Relaxed structures: Si0.5Ge0.5/Si0.65625Ge0.34375 on Si(001)

Each layer is strained to the substrate's lattice, and an alloy is one quasirandom cell.

A superlattice of the two layers (Ge41Si55), relaxed in r2SCAN:
96
Lattice="7.682 0 0 0 7.682 0 0 0 33.4814" pbc="T T T"
Ge 3.843 0.002 0.715
Si 3.831 3.837 0.688
Si 0.009 3.858 0.733
Ge 7.678 7.661 0.765
Si 5.745 0.024 2.139
Si 5.748 3.817 2.058
Si 1.933 3.866 2.076
Si 1.935 7.657 2.135
Ge 1.946 1.936 3.481
Si 5.734 1.942 3.47
Si 1.952 5.745 3.477
Ge 5.73 5.74 3.478
Si 3.87 1.952 4.878
Ge 7.648 1.953 4.885
Ge 0.031 5.729 4.883
Si 3.813 5.73 4.884
Ge 3.842 0.001 6.251
Ge 7.681 0 6.311
Si 0 3.842 6.308
Si 3.841 3.84 6.255
Ge 1.938 0.032 7.741
Ge 1.935 3.81 7.678
Ge 5.747 3.871 7.679
Ge 5.743 7.651 7.742
Si 1.951 1.943 9.14
Ge 5.733 1.94 9.14
Ge 1.949 5.742 9.139
Si 5.731 5.74 9.139
Ge 0.031 1.956 10.539
Si 3.814 1.956 10.537
Si 3.868 5.726 10.537
Ge 7.65 5.726 10.539
Ge 3.84 0 11.902
Si 3.845 3.842 11.928
Ge 0.002 0.001 11.964
Si 7.679 3.841 11.981
Si 5.743 0.03 13.325
Si 5.748 3.814 13.317
Si 1.935 3.87 13.301
Si 1.939 7.654 13.331
Ge 1.954 1.927 14.687
Si 5.731 1.915 14.699
Si 1.95 5.756 14.694
Ge 5.733 5.769 14.695
Si 3.863 1.905 16.101
Ge 7.659 1.898 16.095
Ge 0.032 5.785 16.103
Si 3.814 5.78 16.096
Si 0.031 0.005 17.522
Ge 3.864 3.846 17.484
Ge 7.661 3.839 17.536
Si 3.813 7.681 17.461
Si 1.942 0.025 18.881
Ge 1.936 3.818 18.943
Si 5.747 3.853 18.922
Ge 5.744 7.672 18.858
Si 1.958 1.883 20.305
Ge 5.722 1.932 20.303
Ge 1.934 5.804 20.327
Ge 5.748 5.752 20.337
Ge 0.029 1.888 21.688
Si 3.813 1.913 21.726
Si 0.002 5.791 21.712
Si 3.838 5.767 21.755
Si 3.837 0.006 23.096
Si 3.829 3.833 23.095
Ge 0.011 3.863 23.1
Si 0.003 7.66 23.1
Si 5.762 0.019 24.434
Si 1.943 3.847 24.493
Si 5.738 3.821 24.466
Si 1.919 7.675 24.461
Si 1.9 1.912 25.816
Si 5.783 1.904 25.815
Si 1.926 5.77 25.843
Ge 5.755 5.777 25.843
Si 0.002 1.894 27.189
Ge 3.84 1.886 27.198
Si 0.028 5.787 27.217
Si 3.812 5.793 27.226
Si 0.033 0.007 28.587
Ge 7.666 3.833 28.58
Ge 3.859 3.864 28.603
Si 3.809 7.661 28.619
Si 1.915 0.019 29.998
Ge 1.917 3.82 30.032
Si 5.767 3.847 29.998
Ge 5.767 7.675 29.967
Si 1.941 1.891 31.403
Ge 5.74 1.943 31.4
Ge 5.772 5.738 31.424
Ge 1.91 5.792 31.436
Ge 0.03 1.935 32.812
Si 3.813 1.934 32.795
Si 3.846 5.745 32.815
Si 7.677 5.745 32.843
